Relaxed structures from a DFT study of Pt on Si's site in SiGe (F-43m)

They can include metastable forms and reference structures, such as a clean host or a free molecule. Learned potentials proposed many of the starting structures, and made any amorphous part.

A periodic cell (Ge108PtSi107, charge -1, net moment 1 μB), relaxed in HSE06:
216
Lattice="-0.0001 0 -16.6403 16.6402 0 0.0001 0 -16.6402 0" pbc="T T T"
Ge 5.565 -16.638 -16.621
Ge 8.328 -13.856 -16.638
Ge 8.324 -2.775 -16.637
Ge 2.889 -2.632 -16.524
Si 1.382 -15.316 -15.277
Si 12.484 -15.255 -15.255
Si 6.948 -15.244 -15.25
Si 4.15 -12.499 -15.263
Si 9.716 -12.47 -15.254
Si 15.263 -12.498 -15.263
Si 1.388 -9.704 -15.262
Si 6.928 -9.711 -15.255
Si 12.498 -9.7 -15.26
Si 4.161 -6.923 -15.253
Si 9.711 -6.943 -15.254
Si 15.278 -6.892 -15.277
Si 12.48 -4.161 -15.26
Si 1.433 -4.099 -15.265
Si 9.71 -1.386 -15.253
Si 6.944 -4.164 -15.244
Si 15.233 -1.398 -15.233
Si 4.279 -1.372 -15.134
Ge 8.328 -16.637 -13.862
Ge 0.014 -13.893 -13.884
Ge 5.548 -13.866 -13.865
Ge 11.099 -13.863 -13.87
Ge 2.773 -11.099 -13.876
Ge 8.321 -11.091 -13.867
Ge 13.879 -11.1 -13.878
Ge 0.005 -8.303 -13.884
Ge 5.544 -8.319 -13.87
Ge 11.102 -8.325 -13.87
Ge 8.328 -5.555 -13.866
Ge 2.773 -5.534 -13.869
Ge 13.873 -5.541 -13.872
Ge 0.005 -2.774 -13.863
Ge 11.095 -2.775 -13.868
Ge 13.855 -0.002 -13.854
Ge 2.793 -16.638 -13.849
Ge 5.621 -2.785 -13.793
Si 15.256 -15.255 -12.483
Si 4.163 -15.243 -12.466
Si 9.714 -15.249 -12.481
Si 1.387 -12.488 -12.491
Si 6.934 -12.478 -12.479
Si 12.486 -12.476 -12.486
Si 4.159 -9.711 -12.485
Si 9.71 -9.706 -12.481
Si 15.261 -9.7 -12.497
Si 1.394 -6.932 -12.482
Si 6.934 -6.936 -12.48
Si 12.488 -6.934 -12.487
Si 4.169 -4.164 -12.469
Si 9.711 -4.163 -12.48
Si 15.26 -4.161 -12.479
Si 1.392 -1.386 -12.476
Si 12.473 -1.389 -12.472
Si 6.976 -1.381 -12.437
Ge 0.003 -16.638 -11.093
Ge 5.552 -16.637 -11.085
Ge 2.776 -13.856 -11.086
Ge 8.321 -13.867 -11.093
Ge 13.871 -13.863 -11.098
Ge 0.003 -11.091 -11.107
Ge 5.547 -11.091 -11.092
Ge 11.096 -11.095 -11.095
Ge 2.774 -8.326 -11.094
Ge 8.321 -8.321 -11.092
Ge 13.871 -8.325 -11.102
Ge 0.002 -5.553 -11.093
Ge 5.547 -5.555 -11.085
Ge 11.098 -5.551 -11.098
Ge 2.776 -2.775 -11.09
Ge 8.34 -2.779 -11.073
Ge 13.869 -2.775 -11.094
Ge 11.092 0.001 -11.091
Si 1.387 -15.248 -9.706
Si 6.933 -15.249 -9.7
Si 12.482 -15.249 -9.713
Si 4.159 -12.47 -9.697
Si 9.707 -12.48 -9.706
Si 15.255 -12.47 -9.715
Si 1.387 -9.713 -9.706
Si 6.933 -9.706 -9.703
Si 12.481 -9.706 -9.709
Si 4.159 -6.943 -9.702
Si 9.707 -6.932 -9.706
Si 15.255 -6.943 -9.71
Si 1.387 -4.164 -9.706
Si 6.934 -4.163 -9.703
Si 12.48 -4.163 -9.71
Si 4.161 -1.386 -9.704
Si 9.707 -1.384 -9.706
Si 15.254 -1.386 -9.709
Ge 2.771 -16.638 -8.32
Ge 13.863 -16.637 -8.328
Ge -0.002 -13.856 -8.327
Ge 5.543 -13.863 -8.314
Ge 11.094 -13.867 -8.32
Ge 2.771 -11.091 -8.305
Ge 8.319 -11.095 -8.318
Ge 13.868 -11.091 -8.32
Ge 0.001 -8.326 -8.318
Ge 5.544 -8.325 -8.311
Ge 11.093 -8.321 -8.321
Ge 2.772 -5.553 -8.319
Ge 8.316 -5.551 -8.315
Ge 13.867 -5.555 -8.328
Ge 5.546 -2.775 -8.318
Ge 11.074 -2.779 -8.339
Ge 16.638 -2.775 -8.323
Ge 8.323 0.001 -8.322
Si 12.438 -1.381 -6.975
Si 4.159 -15.255 -6.929
Si 9.701 -15.249 -6.932
Si 15.251 -15.244 -6.947
Si 1.387 -12.488 -6.922
Si 6.928 -12.476 -6.927
Si 12.48 -12.478 -6.933
Si 4.153 -9.7 -6.915
Si 9.704 -9.706 -6.932
Si 15.256 -9.711 -6.927
Si 1.38 -6.932 -6.93
Si 6.927 -6.934 -6.926
Si 12.481 -6.936 -6.933
Si 4.154 -4.161 -6.934
Si 9.704 -4.163 -6.933
Si 15.245 -4.164 -6.943
Si 1.382 -1.386 -6.937
Si 6.941 -1.389 -6.94
Ge 11.086 -16.637 -5.551
Ge 16.622 -16.639 -5.564
Ge 13.793 -2.785 -5.62
Ge 5.559 -0.002 -5.558
Ge 2.76 -13.893 -5.529
Ge 8.315 -13.863 -5.542
Ge 13.866 -13.866 -5.547
Ge 0.001 -11.099 -5.536
Ge 5.535 -11.1 -5.534
Ge 11.093 -11.091 -5.546
Ge 2.769 -8.303 -5.529
Ge 8.312 -8.325 -5.543
Ge 13.87 -8.319 -5.543
Ge 11.086 -5.555 -5.546
Ge 0.002 -5.534 -5.544
Ge 5.541 -5.541 -5.54
Ge 2.769 -2.774 -5.549
Ge 8.319 -2.775 -5.545
Si 15.135 -1.373 -4.278
Si 6.93 -15.255 -4.158
Si 12.467 -15.244 -4.162
Si 4.151 -12.498 -4.15
Si 9.698 -12.47 -4.158
Si 1.386 -9.704 -4.151
Si 6.916 -9.7 -4.152
Si 12.486 -9.711 -4.158
Si 9.703 -6.943 -4.158
Si 15.254 -6.923 -4.16
Si 6.935 -4.161 -4.153
Si 12.47 -4.164 -4.168
Si 4.181 -1.398 -4.18
Si 9.705 -1.386 -4.16
Si 1.392 -15.316 -4.136
Si 15.264 -12.499 -4.149
Si 4.136 -6.892 -4.135
Si 1.341 -4.099 -4.147
Ge 16.525 -2.632 -2.889
Ge 8.321 -16.638 -2.77
Ge 13.85 -16.638 -2.792
Ge 0.005 -13.908 -2.768
Ge 5.53 -13.893 -2.759
Ge 11.087 -13.856 -2.775
Ge 2.768 -11.102 -2.767
Ge 8.306 -11.091 -2.77
Ge 13.877 -11.099 -2.772
Ge 0.005 -8.305 -2.769
Ge 5.53 -8.303 -2.769
Ge 11.095 -8.326 -2.773
Ge 8.32 -5.553 -2.771
Ge 2.752 -5.473 -2.751
Ge 13.87 -5.534 -2.772
Ge 5.55 -2.774 -2.768
Ge 11.091 -2.775 -2.775
Ge 2.757 -0.119 -2.756
Si 4.137 -15.316 -1.392
Si 15.278 -15.316 -1.381
Si 9.707 -15.248 -1.386
Si 1.387 -12.505 -1.386
Si 6.923 -12.488 -1.386
Si 12.492 -12.488 -1.386
Si 4.152 -9.704 -1.385
Si 9.707 -9.713 -1.386
Si 15.262 -9.704 -1.387
Si 1.387 -6.902 -1.386
Si 6.931 -6.932 -1.379
Si 12.483 -6.932 -1.393
Si 9.707 -4.164 -1.386
Si 15.266 -4.099 -1.432
Pt 1.387 -1.554 -1.386
Si 6.937 -1.386 -1.382
Si 12.477 -1.386 -1.391
Si 4.148 -4.098 -1.34
Ge 11.094 -16.638 -0.002
Ge 2.769 -13.907 -0.004
Ge 13.885 -13.893 -0.013
Ge 0.006 -11.102 -0.006
Ge 5.537 -11.099 -0.001
Ge 11.108 -11.091 -0.002
Ge 2.77 -8.305 -0.004
Ge 8.319 -8.326 0
Ge 13.884 -8.303 -0.004
Ge 11.094 -5.553 -0.001
Ge 0.022 -5.473 -0.021
Ge 5.544 -5.534 -0.001
Ge 13.864 -2.774 -0.004
Ge 0.017 -0.119 -0.016

A periodic cell (Ge108PtSi107, charge +1, net moment 1 μB), relaxed in HSE06:
216
Lattice="-0.0001 0 -16.6403 16.6402 0 0.0001 0 -16.6402 0" pbc="T T T"
Ge 13.887 -13.887 -16.636
Ge 5.526 -5.526 -16.636
Ge 2.755 -2.753 -16.552
Ge 0.02 -0.018 -16.554
Si 6.93 -15.252 -15.255
Si 12.482 -15.258 -15.255
Si 4.162 -12.483 -15.255
Si 9.706 -12.48 -15.256
Si 15.258 -12.482 -15.255
Si 1.387 -9.707 -15.256
Si 6.934 -9.708 -15.256
Si 12.48 -9.706 -15.256
Si 4.156 -6.932 -15.255
Si 9.708 -6.934 -15.256
Si 15.252 -6.93 -15.256
Si 6.932 -4.156 -15.255
Si 12.484 -4.161 -15.256
Si 9.707 -1.387 -15.256
Si 1.412 -15.241 -15.216
Si 1.362 -4.172 -15.216
Si 4.174 -1.361 -15.215
Si 15.242 -1.412 -15.217
Ge 13.857 -16.632 -13.85
Ge 5.547 -13.866 -13.866
Ge 11.094 -13.865 -13.87
Ge 2.773 -11.095 -13.872
Ge 8.321 -11.092 -13.868
Ge 13.865 -11.094 -13.87
Ge 0 -8.318 -13.872
Ge 5.548 -8.319 -13.87
Ge 11.092 -8.321 -13.868
Ge 8.32 -5.548 -13.87
Ge 13.866 -5.547 -13.866
Ge 11.095 -2.773 -13.872
Ge 8.319 0 -13.872
Ge 2.781 -16.632 -13.83
Ge 16.632 -13.857 -13.85
Ge 2.782 -5.557 -13.85
Ge 5.557 -2.782 -13.849
Ge 16.633 -2.781 -13.83
Si 9.705 -15.253 -12.486
Si 15.252 -15.252 -12.471
Si 4.171 -15.242 -12.461
Si 1.393 -12.473 -12.474
Si 6.935 -12.478 -12.481
Si 12.479 -12.479 -12.483
Si 4.161 -9.708 -12.486
Si 9.707 -9.707 -12.48
Si 15.253 -9.705 -12.486
Si 1.381 -6.94 -12.474
Si 6.935 -6.935 -12.483
Si 12.479 -6.935 -12.481
Si 4.162 -4.162 -12.47
Si 9.708 -4.161 -12.486
Si 15.242 -4.171 -12.461
Si 1.387 -1.387 -12.463
Si 6.941 -1.381 -12.474
Si 12.474 -1.393 -12.474
Ge 5.555 -16.638 -11.086
Ge 11.088 -16.638 -11.095
Ge 16.638 -16.638 -11.085
Ge 2.775 -13.859 -11.086
Ge 8.323 -13.865 -11.096
Ge 13.862 -13.862 -11.091
Ge 5.548 -11.091 -11.096
Ge 11.093 -11.093 -11.093
Ge 16.638 -11.088 -11.095
Ge 2.776 -8.326 -11.095
Ge 8.32 -8.32 -11.093
Ge 13.865 -8.322 -11.096
Ge -0.002 -5.555 -11.086
Ge 5.552 -5.552 -11.091
Ge 11.091 -5.548 -11.096
Ge 2.776 -2.776 -11.085
Ge 8.326 -2.776 -11.095
Ge 13.859 -2.775 -11.086
Si 6.941 -15.251 -9.704
Si 12.473 -15.251 -9.71
Si 1.387 -15.248 -9.707
Si 4.163 -12.473 -9.704
Si 9.707 -12.48 -9.707
Si 15.251 -12.473 -9.71
Si 1.387 -9.707 -9.707
Si 6.934 -9.707 -9.707
Si 12.48 -9.707 -9.707
Si 4.163 -6.941 -9.71
Si 9.707 -6.934 -9.707
Si 15.251 -6.941 -9.704
Si 1.387 -4.165 -9.707
Si 6.941 -4.163 -9.71
Si 12.473 -4.163 -9.704
Si 4.165 -1.387 -9.707
Si 9.707 -1.387 -9.707
Si 15.248 -1.387 -9.707
Ge 2.776 -16.638 -8.328
Ge 8.325 -16.638 -8.318
Ge 13.859 -16.638 -8.328
Ge 5.552 -13.862 -8.323
Ge 11.091 -13.865 -8.318
Ge 16.638 -13.859 -8.328
Ge 2.776 -11.088 -8.318
Ge 8.32 -11.093 -8.32
Ge 13.865 -11.091 -8.318
Ge 5.548 -8.322 -8.318
Ge 11.093 -8.32 -8.32
Ge 16.638 -8.326 -8.319
Ge 2.775 -5.555 -8.328
Ge 13.862 -5.552 -8.323
Ge 8.322 -5.548 -8.318
Ge 5.555 -2.775 -8.328
Ge 11.088 -2.776 -8.319
Ge 16.638 -2.776 -8.328
Si 15.242 -15.242 -6.953
Si 4.171 -4.171 -6.953
Si 1.387 -1.387 -6.951
Si 4.161 -15.252 -6.943
Si 9.708 -15.253 -6.928
Si 1.381 -12.473 -6.939
Si 6.935 -12.479 -6.931
Si 12.478 -12.478 -6.932
Si 4.161 -9.705 -6.928
Si 9.707 -9.707 -6.933
Si 15.253 -9.708 -6.928
Si 1.393 -6.94 -6.94
Si 6.935 -6.935 -6.932
Si 12.479 -6.935 -6.931
Si 9.705 -4.161 -6.928
Si 15.252 -4.162 -6.943
Si 6.94 -1.393 -6.939
Si 12.473 -1.381 -6.94
Ge 5.556 -16.632 -5.563
Ge 16.632 -16.633 -5.583
Ge 2.782 -13.857 -5.564
Ge 16.631 -5.557 -5.564
Ge 2.781 -2.781 -5.583
Ge 13.856 -2.782 -5.565
Ge 8.319 -13.865 -5.543
Ge 13.866 -13.866 -5.547
Ge 0 -11.095 -5.542
Ge 5.548 -11.094 -5.543
Ge 11.092 -11.092 -5.545
Ge 2.773 -8.318 -5.542
Ge 8.321 -8.321 -5.545
Ge 13.865 -8.32 -5.543
Ge 5.547 -5.547 -5.547
Ge 11.094 -5.548 -5.543
Ge 8.319 -2.773 -5.542
Ge 11.095 0 -5.542
Si 6.932 -15.258 -4.158
Si 12.484 -15.252 -4.158
Si 1.361 -15.241 -4.197
Si 4.156 -12.482 -4.158
Si 9.708 -12.48 -4.157
Si 15.252 -12.483 -4.158
Si 1.387 -9.707 -4.158
Si 6.934 -9.706 -4.157
Si 12.48 -9.708 -4.157
Si 4.161 -6.93 -4.158
Si 9.706 -6.934 -4.157
Si 15.258 -6.932 -4.159
Si 1.411 -4.173 -4.198
Si 6.93 -4.161 -4.158
Si 12.482 -4.156 -4.159
Si 4.172 -1.412 -4.197
Si 9.707 -1.387 -4.158
Si 15.24 -1.362 -4.199
Ge 0.018 -2.755 -2.862
Ge 2.754 -0.018 -2.859
Ge 0.005 -13.87 -2.773
Ge 5.526 -13.887 -2.777
Ge 11.095 -13.868 -2.772
Ge 2.773 -11.093 -2.772
Ge 8.315 -11.099 -2.773
Ge 13.868 -11.095 -2.772
Ge 0.001 -8.32 -2.772
Ge 5.545 -8.318 -2.772
Ge 11.099 -8.315 -2.773
Ge 2.768 -5.542 -2.772
Ge 8.318 -5.545 -2.772
Ge 13.887 -5.526 -2.778
Ge 5.543 -2.768 -2.772
Ge 11.093 -2.773 -2.772
Ge 8.32 -0.001 -2.772
Ge 13.871 -0.005 -2.773
Si 4.122 -15.292 -1.381
Si 9.707 -15.253 -1.387
Si 15.293 -15.292 -1.392
Si 1.387 -12.481 -1.387
Si 6.921 -12.492 -1.385
Si 12.492 -12.492 -1.388
Si 4.16 -9.707 -1.387
Si 9.707 -9.707 -1.387
Si 15.254 -9.707 -1.387
Si 1.387 -6.932 -1.387
Si 6.921 -6.921 -1.388
Si 12.492 -6.921 -1.385
Si 9.707 -4.16 -1.387
Si 4.121 -4.121 -1.392
Si 15.292 -4.121 -1.382
Pt 1.386 -1.389 -1.387
Si 6.933 -1.387 -1.387
Si 12.481 -1.387 -1.387
Ge 2.769 -13.87 -0.001
Ge 8.318 -13.868 -0.001
Ge 0.001 -11.093 -0.001
Ge 5.545 -11.095 -0.001
Ge 11.099 -11.099 0
Ge 2.773 -8.32 -0.001
Ge 8.315 -8.315 0
Ge 13.869 -8.318 -0.001
Ge 0.005 -5.542 -0.001
Ge 11.096 -5.545 -0.001
Ge 8.32 -2.773 -0.001
Ge 13.871 -2.768 -0.001
Ge 5.543 -0.005 -0.001
Ge 11.094 -0.001 -0.001

A periodic cell (Ge108PtSi107, net moment 2 μB), relaxed in HSE06:
216
Lattice="-0.0001 0 -16.6403 16.6402 0 0.0001 0 -16.6402 0" pbc="T T T"
Ge 13.853 -2.774 -16.635
Ge 2.819 -2.71 -16.594
Ge 16.595 -0.066 -16.596
Ge 5.56 0.001 -16.635
Si 1.383 -15.289 -15.261
Si 12.476 -15.254 -15.251
Si 6.941 -15.248 -15.252
Si 4.152 -12.496 -15.262
Si 9.708 -12.474 -15.254
Si 15.257 -12.488 -15.257
Si 1.387 -9.707 -15.258
Si 6.927 -9.71 -15.256
Si 12.487 -9.704 -15.256
Si 4.156 -6.926 -15.257
Si 9.705 -6.94 -15.254
Si 15.262 -6.917 -15.262
Si 6.937 -4.16 -15.252
Si 12.472 -4.166 -15.252
Si 1.39 -4.126 -15.26
Si 9.707 -1.387 -15.252
Si 4.207 -1.369 -15.206
Si 15.207 -1.405 -15.207
Ge 0 -13.879 -13.872
Ge 5.546 -13.868 -13.868
Ge 11.092 -13.862 -13.867
Ge 2.772 -11.1 -13.875
Ge 8.318 -11.091 -13.868
Ge 13.871 -11.096 -13.871
Ge 0.001 -8.314 -13.875
Ge 5.543 -8.318 -13.871
Ge 11.096 -8.323 -13.868
Ge 8.321 -5.552 -13.867
Ge 2.773 -5.536 -13.871
Ge 13.868 -5.546 -13.868
Ge 11.09 -2.775 -13.865
Ge 16.635 -2.775 -13.853
Ge 2.779 0.001 -13.853
Ge 8.323 0.001 -13.865
Ge 13.839 -16.635 -13.839
Ge 5.575 -2.78 -13.839
Si 9.708 -15.251 -12.48
Si 15.251 -15.254 -12.476
Si 4.162 -15.248 -12.473
Si 1.387 -12.484 -12.485
Si 6.932 -12.479 -12.482
Si 12.482 -12.478 -12.482
Si 4.157 -9.71 -12.487
Si 9.707 -9.707 -12.481
Si 15.256 -9.704 -12.487
Si 1.387 -6.931 -12.484
Si 6.932 -6.936 -12.482
Si 12.482 -6.935 -12.482
Si 4.162 -4.16 -12.476
Si 9.706 -4.163 -12.48
Si 15.252 -4.166 -12.473
Si 1.387 -1.387 -12.474
Si 6.949 -1.382 -12.464
Si 12.464 -1.392 -12.465
Ge 11.087 -16.638 -11.087
Ge 2.774 -13.861 -11.09
Ge 8.319 -13.865 -11.095
Ge 13.867 -13.862 -11.092
Ge 0 -11.092 -11.099
Ge 5.546 -11.091 -11.096
Ge 11.094 -11.094 -11.094
Ge 2.773 -8.323 -11.099
Ge 8.32 -8.32 -11.094
Ge 13.868 -8.323 -11.096
Ge 0 -5.553 -11.091
Ge 5.546 -5.552 -11.092
Ge 11.095 -5.549 -11.095
Ge 2.774 -2.775 -11.09
Ge 8.327 -2.776 -11.087
Ge 13.865 -2.775 -11.09
Ge 0 0.001 -11.091
Ge 5.549 0.001 -11.09
Si 1.387 -15.25 -9.707
Si 6.934 -15.251 -9.706
Si 12.48 -15.251 -9.708
Si 4.16 -12.474 -9.705
Si 9.707 -12.48 -9.707
Si 15.254 -12.474 -9.709
Si 1.387 -9.707 -9.707
Si 6.933 -9.707 -9.707
Si 12.48 -9.707 -9.707
Si 4.16 -6.94 -9.708
Si 9.707 -6.934 -9.707
Si 15.254 -6.94 -9.705
Si 1.387 -4.164 -9.707
Si 6.934 -4.163 -9.708
Si 12.48 -4.163 -9.706
Si 4.161 -1.387 -9.707
Si 9.707 -1.387 -9.707
Si 15.252 -1.387 -9.707
Ge 8.327 -16.638 -8.327
Ge 0 -13.861 -8.323
Ge 5.546 -13.862 -8.321
Ge 11.095 -13.865 -8.319
Ge 2.773 -11.091 -8.315
Ge 8.32 -11.094 -8.32
Ge 13.868 -11.091 -8.318
Ge 0 -8.323 -8.315
Ge 5.546 -8.323 -8.318
Ge 11.094 -8.32 -8.32
Ge 2.774 -5.553 -8.323
Ge 13.867 -5.552 -8.321
Ge 8.319 -5.549 -8.319
Ge 0 -2.775 -8.323
Ge 5.548 -2.775 -8.323
Ge 11.087 -2.776 -8.327
Ge 2.774 0.001 -8.323
Ge 13.865 0.001 -8.323
Si 4.162 -15.254 -6.937
Si 9.706 -15.251 -6.934
Si 15.252 -15.248 -6.941
Si 1.387 -12.484 -6.929
Si 6.932 -12.478 -6.932
Si 12.482 -12.479 -6.932
Si 4.157 -9.704 -6.927
Si 9.707 -9.707 -6.933
Si 15.256 -9.71 -6.927
Si 1.387 -6.93 -6.929
Si 6.932 -6.935 -6.932
Si 12.482 -6.936 -6.932
Si 4.162 -4.166 -6.941
Si 9.708 -4.163 -6.934
Si 15.252 -4.16 -6.937
Si 1.387 -1.387 -6.94
Si 6.949 -1.392 -6.949
Si 12.464 -1.382 -6.949
Ge 5.575 -16.635 -5.575
Ge 2.779 -2.774 -5.56
Ge 13.839 -2.78 -5.575
Ge 16.635 0.001 -5.56
Ge 2.773 -13.878 -5.542
Ge 8.321 -13.862 -5.546
Ge 13.868 -13.868 -5.546
Ge 0.002 -11.1 -5.539
Ge 5.543 -11.096 -5.543
Ge 11.096 -11.091 -5.546
Ge 2.772 -8.314 -5.539
Ge 8.318 -8.323 -5.546
Ge 13.871 -8.318 -5.543
Ge 11.092 -5.552 -5.546
Ge 0 -5.535 -5.542
Ge 5.546 -5.546 -5.546
Ge 8.323 -2.775 -5.548
Ge 11.09 0.001 -5.549
Si 1.391 -15.288 -4.153
Si 6.937 -15.254 -4.162
Si 12.472 -15.248 -4.162
Si 4.156 -12.488 -4.156
Si 9.705 -12.474 -4.16
Si 15.262 -12.496 -4.152
Si 1.387 -9.707 -4.156
Si 6.926 -9.704 -4.157
Si 12.487 -9.71 -4.157
Si 4.152 -6.917 -4.152
Si 9.708 -6.94 -4.159
Si 15.257 -6.926 -4.156
Si 6.941 -4.166 -4.162
Si 12.476 -4.16 -4.162
Si 1.383 -4.125 -4.153
Si 4.207 -1.404 -4.207
Si 9.707 -1.387 -4.161
Si 15.206 -1.368 -4.207
Ge 0.008 -13.896 -2.766
Ge 5.542 -13.879 -2.773
Ge 11.09 -13.861 -2.774
Ge 2.771 -11.099 -2.771
Ge 8.315 -11.091 -2.773
Ge 13.875 -11.1 -2.772
Ge 0.003 -8.315 -2.771
Ge 5.539 -8.314 -2.772
Ge 11.099 -8.323 -2.773
Ge 8.323 -5.553 -2.774
Ge 2.765 -5.518 -2.765
Ge 13.871 -5.536 -2.773
Ge 5.56 -2.774 -2.779
Ge 11.09 -2.775 -2.774
Ge 16.594 -2.709 -2.819
Ge 2.818 -0.064 -2.819
Ge 8.323 0.001 -2.774
Ge 13.853 0.001 -2.779
Si 4.153 -15.288 -1.391
Si 9.707 -15.25 -1.387
Si 15.261 -15.288 -1.383
Si 1.387 -12.494 -1.387
Si 6.929 -12.484 -1.387
Si 12.485 -12.484 -1.387
Si 4.156 -9.707 -1.387
Si 9.707 -9.707 -1.387
Si 15.258 -9.707 -1.387
Si 1.387 -6.92 -1.387
Si 6.929 -6.93 -1.387
Si 12.484 -6.93 -1.387
Si 9.707 -4.164 -1.387
Si 4.153 -4.126 -1.383
Si 15.26 -4.126 -1.39
Pt 1.387 -1.388 -1.387
Si 6.94 -1.387 -1.387
Si 12.474 -1.387 -1.387
Ge 2.766 -13.896 -0.008
Ge 8.323 -13.861 0
Ge 13.872 -13.879 0
Ge 0.003 -11.099 -0.003
Ge 5.539 -11.1 -0.002
Ge 11.099 -11.092 0
Ge 2.771 -8.315 -0.003
Ge 8.315 -8.323 0
Ge 13.875 -8.314 -0.001
Ge 11.091 -5.553 0
Ge 0.008 -5.518 -0.008
Ge 5.542 -5.536 0
Ge 8.323 -2.775 0
Ge 11.09 0.001 0
